Relaxed structures: P4mm BaTiO3(100) on Fm-3m BaS(100)

5 cells of BaTiO3(100) on 4 of BaS(100), with [012] along [011]; the film is strained by +1.6% and +0.1% in the plane and −0.2% along its normal. The learned potential PET-MAD placed the film on the substrate, for up to three pairs of terminations. DFT then relaxed up to 6 Å on each side of the interface, with the rest of the substrate held and the rest of the film rigid, and the same atoms of each slab alone.

The interface (49 Ba, 75 O, 24 S and 25 Ti atoms), relaxed in r2SCAN+rVV10:
173
Lattice="9.034 0 0 0 9.034 0 0 0 50.4" pbc="T T F"
S 0.002 0.002 6.916
S 4.519 0.002 6.916
Ba 2.262 2.259 6.91
Ba 6.779 2.259 6.91
S 0.002 4.519 6.916
S 4.519 4.519 6.916
Ba 2.262 6.776 6.91
Ba 6.779 6.776 6.91
S 2.26 2.264 10.042
S 6.777 2.264 10.042
S 2.26 6.781 10.042
S 6.777 6.781 10.042
Ba 0.004 0.004 10.05
Ba 4.521 0.004 10.05
Ba 0.004 4.521 10.05
Ba 4.521 4.521 10.05
S 0 0 13.258
S 4.517 0 13.258
Ba 2.259 2.259 13.258
Ba 6.775 2.259 13.258
S 0 4.517 13.258
S 4.517 4.517 13.258
Ba 2.259 6.775 13.258
Ba 6.775 6.775 13.258
Ba 0 0 16.453
Ba 4.517 0 16.453
S 2.259 2.259 16.453
S 6.775 2.259 16.453
Ba 0 4.517 16.453
Ba 4.517 4.517 16.453
S 2.259 6.775 16.453
S 6.775 6.775 16.453
S 0.012 0.022 19.626
Ba 6.756 2.265 19.59
Ba 2.308 6.791 19.641
Ba 6.739 6.782 19.641
S 4.524 0.041 19.693
Ba 2.281 2.24 19.692
S 0.019 4.499 19.68
S 4.497 4.491 19.662
S 6.792 2.395 22.729
S 6.824 6.844 22.671
Ba 9.022 4.591 22.772
S 2.342 6.809 22.764
Ba 0.066 8.903 22.762
S 2.187 2.101 23.042
Ba 4.383 4.58 23.004
Ba 4.596 0.019 23.092
Ti 6.431 2.81 25.023
O 4.691 2.754 25.234
O 4.587 5.594 25.384
O 3.13 8.934 25.432
O 0.419 0.486 25.481
Ti 1.932 1.375 25.526
O 7.66 4.184 25.483
O 6.987 1.271 25.705
O 1.225 3.43 25.7
O 8.438 6.835 25.75
O 5.763 7.942 25.73
Ti 3.626 6.97 25.798
O 1.986 6.083 25.943
Ti 7.461 8.411 25.884
Ti 0.368 5.06 25.979
Ba 3.228 4.055 27.425
Ba 4.826 0.665 27.516
O 2.18 1.53 27.453
Ba 6.478 5.809 27.484
Ba 8.487 2.307 27.694
O 3.889 7.027 27.66
O 7.589 8.646 27.711
O 5.855 3.277 27.836
O 0.203 5.059 27.754
Ba 1.168 7.833 27.757
O 0.422 0.658 29.636
O 3.954 2.405 29.645
Ti 5.732 3.104 29.635
O 4.796 5.171 29.631
O 2.166 6.052 29.648
O 3.028 8.806 29.645
Ti 2.141 1.387 29.705
O 6.644 1.453 29.691
O 1.244 3.354 29.653
O 7.619 4.19 29.737
Ti 0.269 4.939 29.737
Ti 3.877 6.752 29.669
O 8.434 6.942 29.703
O 5.774 7.815 29.655
Ti 7.444 8.534 29.707
Ba 4.821 0.504 31.651
O 2.148 1.499 31.652
Ba 8.434 2.311 31.651
O 5.761 3.306 31.652
Ba 3.014 4.118 31.651
O 0.341 5.113 31.652
Ba 6.627 5.925 31.651
O 3.954 6.92 31.652
Ba 1.207 7.732 31.651
O 7.568 8.726 31.652
O 0.374 0.62 33.635
Ti 2.086 1.321 33.635
O 6.63 1.53 33.635
O 3.988 2.427 33.635
Ti 5.699 3.127 33.635
O 1.21 3.336 33.635
O 7.601 4.234 33.635
Ti 0.279 4.934 33.635
O 4.824 5.143 33.635
O 2.181 6.04 33.635
Ti 3.893 6.741 33.635
O 8.437 6.95 33.635
O 5.795 7.847 33.635
Ti 7.506 8.548 33.635
O 3.017 8.757 33.635
Ba 4.821 0.504 35.617
O 2.148 1.499 35.618
Ba 8.434 2.311 35.617
O 5.761 3.306 35.618
Ba 3.014 4.118 35.617
O 0.341 5.113 35.618
Ba 6.627 5.925 35.617
O 3.954 6.92 35.618
Ba 1.207 7.732 35.617
O 7.568 8.726 35.618
O 0.374 0.62 37.601
Ti 2.086 1.321 37.601
O 6.63 1.53 37.601
O 3.988 2.427 37.601
Ti 5.699 3.127 37.601
O 1.21 3.336 37.601
O 7.601 4.234 37.601
Ti 0.279 4.934 37.601
O 4.824 5.143 37.601
O 2.181 6.04 37.601
Ti 3.893 6.741 37.601
O 8.437 6.95 37.601
O 5.795 7.847 37.601
Ti 7.506 8.548 37.601
O 3.017 8.757 37.601
Ba 4.827 0.505 39.557
O 2.144 1.498 39.565
Ba 8.44 2.312 39.557
O 5.758 3.305 39.565
Ba 3.02 4.118 39.557
O 0.338 5.112 39.565
Ba 6.633 5.925 39.557
O 3.951 6.919 39.565
Ba 1.213 7.732 39.557
O 7.565 8.726 39.565
O 0.359 0.58 41.586
Ti 2.098 1.356 41.6
O 6.632 1.499 41.586
O 3.973 2.387 41.586
Ti 5.711 3.163 41.6
O 1.211 3.306 41.586
O 7.586 4.193 41.586
Ti 0.291 4.97 41.6
O 4.825 5.112 41.586
O 2.166 6 41.586
Ti 3.904 6.777 41.6
O 8.438 6.919 41.586
O 5.779 7.807 41.586
Ti 7.518 8.584 41.6
O 3.018 8.726 41.586
Ba 4.826 0.496 43.43
Ba 8.439 2.303 43.43
Ba 3.019 4.109 43.43
Ba 6.633 5.916 43.43
Ba 1.212 7.723 43.43
O 2.143 1.502 43.484
O 5.757 3.309 43.484
O 0.337 5.115 43.484
O 3.95 6.922 43.484
O 7.564 8.729 43.484

The strained slab of P4mm BaTiO3(100) alone (25 Ba, 75 O and 25 Ti atoms), relaxed in r2SCAN+rVV10:
125
Lattice="9.034 0 0 0 9.034 0 0 0 32" pbc="T T F"
O 0.416 0.666 7.122
O 6.65 1.599 7.123
O 4.03 2.473 7.122
O 1.229 3.406 7.123
O 7.643 4.279 7.122
O 4.843 5.213 7.123
O 2.223 6.086 7.122
O 8.457 7.019 7.123
O 5.837 7.893 7.122
O 3.036 8.826 7.123
Ti 2.094 1.332 7.234
Ti 5.707 3.139 7.234
Ti 0.287 4.946 7.234
Ti 3.901 6.753 7.234
Ti 7.514 8.559 7.234
Ba 4.835 0.52 9.013
Ba 8.448 2.327 9.013
Ba 3.028 4.134 9.013
Ba 6.641 5.94 9.013
Ba 1.221 7.747 9.013
O 2.152 1.508 9.101
O 5.766 3.315 9.101
O 0.345 5.122 9.101
O 3.959 6.928 9.101
O 7.573 8.735 9.101
O 0.386 0.61 11.082
Ti 2.09 1.323 11.098
O 6.638 1.536 11.082
O 4 2.416 11.082
Ti 5.703 3.13 11.098
O 1.218 3.342 11.082
O 7.613 4.223 11.082
Ti 0.283 4.937 11.098
O 4.831 5.149 11.082
O 2.193 6.03 11.082
Ti 3.896 6.744 11.098
O 8.445 6.956 11.082
O 5.806 7.837 11.082
Ti 7.51 8.55 11.098
O 3.024 8.763 11.082
Ba 4.826 0.507 13.053
O 2.153 1.502 13.054
Ba 8.44 2.314 13.053
O 5.767 3.309 13.054
Ba 3.019 4.121 13.053
O 0.346 5.116 13.054
Ba 6.633 5.928 13.053
O 3.96 6.923 13.054
Ba 1.213 7.734 13.053
O 7.574 8.729 13.054
O 0.38 0.623 15.037
Ti 2.091 1.323 15.036
O 6.636 1.532 15.036
O 3.993 2.43 15.037
Ti 5.705 3.13 15.036
O 1.216 3.339 15.036
O 7.607 4.236 15.037
Ti 0.285 4.937 15.036
O 4.829 5.146 15.036
O 2.187 6.043 15.037
Ti 3.898 6.744 15.036
O 8.443 6.953 15.036
O 5.8 7.85 15.037
Ti 7.512 8.551 15.036
O 3.023 8.76 15.036
Ba 4.826 0.507 17.019
O 2.153 1.502 17.02
Ba 8.44 2.314 17.019
O 5.767 3.309 17.02
Ba 3.019 4.121 17.019
O 0.346 5.116 17.02
Ba 6.633 5.928 17.019
O 3.96 6.923 17.02
Ba 1.213 7.734 17.019
O 7.574 8.729 17.02
O 0.38 0.623 19.003
Ti 2.091 1.323 19.003
O 6.636 1.532 19.003
O 3.993 2.43 19.003
Ti 5.705 3.13 19.003
O 1.216 3.339 19.003
O 7.607 4.236 19.003
Ti 0.285 4.937 19.003
O 4.829 5.146 19.003
O 2.187 6.043 19.003
Ti 3.898 6.744 19.003
O 8.443 6.953 19.003
O 5.8 7.85 19.003
Ti 7.512 8.551 19.003
O 3.023 8.76 19.003
Ba 4.832 0.507 20.959
O 2.15 1.501 20.967
Ba 8.446 2.314 20.959
O 5.764 3.308 20.967
Ba 3.026 4.121 20.959
O 0.343 5.115 20.967
Ba 6.639 5.928 20.959
O 3.957 6.922 20.967
Ba 1.219 7.735 20.959
O 7.571 8.729 20.967
O 0.365 0.583 22.988
Ti 2.103 1.359 23.002
O 6.637 1.502 22.988
O 3.978 2.389 22.988
Ti 5.717 3.166 23.002
O 1.217 3.308 22.988
O 7.592 4.196 22.988
Ti 0.296 4.973 23.002
O 4.83 5.115 22.988
O 2.171 6.003 22.988
Ti 3.91 6.78 23.002
O 8.444 6.922 22.988
O 5.785 7.81 22.988
Ti 7.524 8.586 23.002
O 3.024 8.729 22.988
Ba 4.831 0.499 24.832
Ba 8.445 2.305 24.832
Ba 3.025 4.112 24.832
Ba 6.638 5.919 24.832
Ba 1.218 7.726 24.832
O 2.149 1.505 24.886
O 5.763 3.312 24.886
O 0.342 5.118 24.886
O 3.956 6.925 24.886
O 7.57 8.732 24.886

The interface (49 Ba, 75 O, 24 S and 25 Ti atoms), relaxed in r2SCAN+rVV10:
173
Lattice="9.034 0 0 0 9.034 0 0 0 50.4" pbc="T T F"
S 0.002 0.002 6.758
S 4.519 0.002 6.758
Ba 2.262 2.259 6.752
Ba 6.779 2.259 6.752
S 0.002 4.519 6.758
S 4.519 4.519 6.758
Ba 2.262 6.776 6.752
Ba 6.779 6.776 6.752
Ba 0.004 0.004 9.892
Ba 4.521 0.004 9.892
S 2.26 2.264 9.884
S 6.777 2.264 9.884
Ba 0.004 4.521 9.892
Ba 4.521 4.521 9.892
S 2.26 6.781 9.884
S 6.777 6.781 9.884
S 0 0 13.101
S 4.517 0 13.101
Ba 2.259 2.259 13.101
Ba 6.775 2.259 13.101
S 0 4.517 13.101
S 4.517 4.517 13.101
Ba 2.259 6.775 13.101
Ba 6.775 6.775 13.101
Ba 0 0 16.295
Ba 4.517 0 16.295
S 2.259 2.259 16.295
S 6.775 2.259 16.295
Ba 0 4.517 16.295
Ba 4.517 4.517 16.295
S 2.259 6.775 16.295
S 6.775 6.775 16.295
S 0.012 0 19.485
S 4.518 0.015 19.533
Ba 2.287 2.264 19.471
Ba 6.748 2.263 19.493
S 4.51 4.518 19.53
S 9.027 4.517 19.49
Ba 2.293 6.771 19.508
Ba 6.74 6.782 19.515
Ba 0.117 8.992 22.539
S 2.254 2.246 22.605
Ba 8.953 4.457 22.553
S 6.786 2.295 22.651
S 2.236 6.721 22.678
S 6.757 6.852 22.656
Ba 4.632 0.117 22.804
Ba 4.374 4.547 22.827
O 5.234 0.778 25.776
O 3.63 4.482 25.759
Ba 2.524 1.758 25.869
O 8.956 2.772 25.871
Ba 6.281 3.432 25.881
Ba 0.849 5.407 25.947
O 7.176 6.254 25.944
Ba 4.398 7.082 25.924
O 1.621 8.188 25.883
Ba 7.911 8.879 25.953
Ti 5.224 0.731 27.741
O 7.149 1.764 27.721
Ti 8.888 2.566 27.745
O 4.412 2.677 27.733
O 1.777 3.608 27.739
Ti 3.522 4.347 27.738
O 2.596 6.323 27.721
Ti 1.648 8.018 27.747
O 0.768 0.906 27.788
O 8.019 4.479 27.828
O 5.338 5.371 27.789
Ti 7.096 6.125 27.777
O 8.958 7.199 27.807
O 6.173 8.118 27.768
O 3.516 9.003 27.779
O 3.526 4.481 29.75
O 5.313 0.882 29.754
Ba 2.575 1.709 29.789
O 8.943 2.691 29.779
Ba 6.203 3.497 29.792
Ba 0.792 5.321 29.788
O 7.127 6.313 29.802
Ba 4.387 7.117 29.788
O 1.715 8.117 29.786
Ba 7.997 8.931 29.79
O 3.553 0.007 31.746
Ti 5.265 0.708 31.746
O 0.776 0.917 31.746
O 7.167 1.814 31.746
Ti 8.879 2.515 31.746
O 4.389 2.724 31.746
O 1.747 3.621 31.746
Ti 3.458 4.322 31.746
O 8.003 4.531 31.746
O 5.36 5.428 31.746
Ti 7.072 6.128 31.746
O 2.582 6.337 31.746
O 8.974 7.234 31.746
Ti 1.651 7.935 31.746
O 6.196 8.144 31.746
O 5.327 0.887 33.73
Ba 2.579 1.699 33.728
O 8.94 2.693 33.73
Ba 6.193 3.505 33.728
O 3.52 4.5 33.73
Ba 0.772 5.312 33.728
O 7.134 6.307 33.73
Ba 4.386 7.119 33.728
O 1.713 8.114 33.73
Ba 8 8.926 33.728
O 3.553 0.007 35.712
Ti 5.265 0.708 35.712
O 0.776 0.917 35.712
O 7.167 1.814 35.712
Ti 8.879 2.515 35.712
O 4.389 2.724 35.712
O 1.747 3.621 35.712
Ti 3.458 4.322 35.712
O 8.003 4.531 35.712
O 5.36 5.428 35.712
Ti 7.072 6.128 35.712
O 2.582 6.337 35.712
O 8.974 7.234 35.712
Ti 1.651 7.935 35.712
O 6.196 8.144 35.712
O 5.327 0.887 37.696
Ba 2.579 1.699 37.695
O 8.94 2.693 37.696
Ba 6.193 3.505 37.695
O 3.52 4.5 37.696
Ba 0.772 5.312 37.695
O 7.134 6.307 37.696
Ba 4.386 7.119 37.695
O 1.713 8.114 37.696
Ba 8 8.926 37.695
Ti 5.261 0.708 39.651
O 0.777 0.923 39.666
O 7.176 1.804 39.666
Ti 8.875 2.514 39.651
O 4.391 2.73 39.666
O 1.756 3.611 39.666
Ti 3.455 4.321 39.651
O 8.004 4.537 39.666
O 5.37 5.418 39.666
Ti 7.068 6.128 39.651
O 2.584 6.343 39.666
O 8.983 7.224 39.666
Ti 1.648 7.935 39.651
O 6.197 8.15 39.666
O 3.563 9.031 39.666
O 5.325 0.89 41.645
O 8.938 2.696 41.645
O 3.518 4.503 41.645
O 7.131 6.31 41.645
O 1.711 8.117 41.645
Ba 2.588 1.707 41.733
Ba 6.201 3.514 41.733
Ba 0.781 5.321 41.733
Ba 4.394 7.128 41.733
Ba 8.008 8.934 41.733
Ti 5.267 0.715 43.518
Ti 8.881 2.522 43.518
Ti 3.461 4.329 43.518
Ti 7.074 6.136 43.518
Ti 1.654 7.942 43.518
O 3.593 0.047 43.636
O 0.787 0.981 43.636
O 7.207 1.854 43.636
O 4.401 2.788 43.636
O 1.786 3.661 43.636
O 8.014 4.594 43.636
O 5.4 5.468 43.636
O 2.594 6.401 43.636
O 9.014 7.275 43.636
O 6.208 8.208 43.636

The strained slab of P4mm BaTiO3(100) alone (25 Ba, 75 O and 25 Ti atoms), relaxed in r2SCAN+rVV10:
125
Lattice="9.034 0 0 0 9.034 0 0 0 32" pbc="T T F"
O 5.323 0.893 7.111
O 8.936 2.7 7.111
O 3.514 4.507 7.111
O 7.128 6.314 7.111
O 1.708 8.12 7.111
Ba 2.584 1.704 7.168
Ba 6.198 3.512 7.168
Ba 0.779 5.317 7.167
Ba 4.392 7.123 7.168
Ba 8.004 8.931 7.167
Ti 5.278 0.754 8.998
O 0.779 0.894 9.015
O 7.15 1.782 9.015
Ti 8.892 2.561 8.998
O 4.393 2.701 9.014
O 1.73 3.589 9.015
Ti 3.471 4.368 8.998
O 8.006 4.508 9.014
O 5.343 5.396 9.015
Ti 7.086 6.175 8.998
O 2.586 6.314 9.015
O 8.956 7.202 9.015
Ti 1.664 7.981 8.997
O 6.2 8.121 9.015
O 3.536 9.009 9.014
O 5.323 0.891 11.026
Ba 2.584 1.709 11.042
O 8.937 2.697 11.026
Ba 6.197 3.516 11.042
O 3.516 4.504 11.026
Ba 0.777 5.322 11.042
O 7.13 6.311 11.026
Ba 4.39 7.129 11.042
O 1.709 8.118 11.027
Ba 8.005 8.936 11.042
O 3.552 0.014 12.997
Ti 5.264 0.715 12.996
O 0.775 0.924 12.996
O 7.166 1.821 12.997
Ti 8.878 2.522 12.996
O 4.388 2.731 12.996
O 1.746 3.628 12.997
Ti 3.457 4.329 12.996
O 8.002 4.538 12.996
O 5.359 5.435 12.997
Ti 7.071 6.136 12.996
O 2.582 6.345 12.996
O 8.973 7.242 12.997
Ti 1.65 7.942 12.996
O 6.195 8.151 12.996
O 5.326 0.894 14.98
Ba 2.578 1.706 14.979
O 8.939 2.701 14.98
Ba 6.192 3.513 14.979
O 3.519 4.508 14.98
Ba 0.771 5.319 14.979
O 7.133 6.314 14.98
Ba 4.385 7.126 14.979
O 1.712 8.121 14.98
Ba 7.999 8.933 14.979
O 3.552 0.014 16.963
Ti 5.264 0.715 16.963
O 0.775 0.924 16.963
O 7.166 1.821 16.963
Ti 8.878 2.522 16.963
O 4.388 2.731 16.963
O 1.746 3.628 16.963
Ti 3.457 4.329 16.963
O 8.002 4.538 16.963
O 5.359 5.435 16.963
Ti 7.071 6.136 16.963
O 2.582 6.345 16.963
O 8.973 7.242 16.963
Ti 1.65 7.942 16.963
O 6.195 8.151 16.963
O 5.326 0.894 18.947
Ba 2.578 1.706 18.945
O 8.939 2.701 18.947
Ba 6.192 3.513 18.945
O 3.519 4.508 18.947
Ba 0.771 5.319 18.945
O 7.133 6.314 18.947
Ba 4.385 7.126 18.945
O 1.712 8.121 18.947
Ba 7.999 8.933 18.945
O 3.562 0.004 20.917
Ti 5.261 0.715 20.901
O 0.776 0.93 20.917
O 7.175 1.811 20.917
Ti 8.874 2.522 20.901
O 4.39 2.737 20.917
O 1.755 3.618 20.917
Ti 3.454 4.329 20.901
O 8.003 4.544 20.917
O 5.369 5.425 20.917
Ti 7.067 6.135 20.901
O 2.583 6.35 20.917
O 8.982 7.232 20.917
Ti 1.647 7.942 20.901
O 6.197 8.157 20.917
O 5.324 0.897 22.896
O 8.937 2.704 22.896
O 3.517 4.511 22.896
O 7.13 6.317 22.896
O 1.71 8.124 22.896
Ba 2.587 1.714 22.984
Ba 6.2 3.521 22.984
Ba 0.78 5.328 22.984
Ba 4.393 7.135 22.984
Ba 8.007 8.942 22.984
Ti 5.266 0.723 24.768
Ti 8.88 2.529 24.768
Ti 3.46 4.336 24.768
Ti 7.073 6.143 24.768
Ti 1.653 7.95 24.768
O 3.592 0.055 24.887
O 0.786 0.988 24.886
O 7.206 1.861 24.887
O 4.4 2.795 24.886
O 1.785 3.668 24.887
O 8.013 4.602 24.886
O 5.399 5.475 24.887
O 2.593 6.408 24.886
O 9.012 7.282 24.887
O 6.207 8.215 24.886
